Relaxed crystal structures

CaMg2F6 (P-31m), relaxed in r2SCAN:
{"group": "P-31m", "cell": {"a": 5.172, "c": 4.843}, "sites": [["Ca", "1a", 0, 0, 0], ["Mg", "2d", "1/3", "2/3", 0.5], ["F", "6k", 0.3557, 0, 0.2795]]}

MgF2 (P-31m), relaxed in r2SCAN:
{"group": "P-31m", "cell": {"a": 5.03, "c": 4.381}, "sites": [["Mg", "1a", 0, 0, 0], ["Mg", "2d", "1/3", "2/3", 0.5], ["F", "6k", 0.3328, 0, 0.2596]]}

MgF2 (P-31m), relaxed in HSEsol:
{"group": "P-31m", "cell": {"a": 5.007, "c": 4.353}, "sites": [["Mg", "1a", 0, 0, 0], ["Mg", "2d", "1/3", "2/3", 0.5], ["F", "6k", 0.3326, 0, 0.2601]]}

Li2O (P-31m), relaxed in r2SCAN:
{"group": "P-31m", "cell": {"a": 5.017, "c": 3.788}, "sites": [["O", "1a", 0, 0, 0], ["O", "2d", "1/3", "2/3", 0.5], ["Li", "6k", 0.3342, 0, 0.2707]]}

Li2TeF6 (P-31m), relaxed in r2SCAN:
{"group": "P-31m", "cell": {"a": 5.02, "c": 4.7}, "sites": [["Te", "1a", 0, 0, 0], ["Li", "2d", "1/3", "2/3", 0.5], ["F", "6k", 0.3372, 0, 0.2614]]}
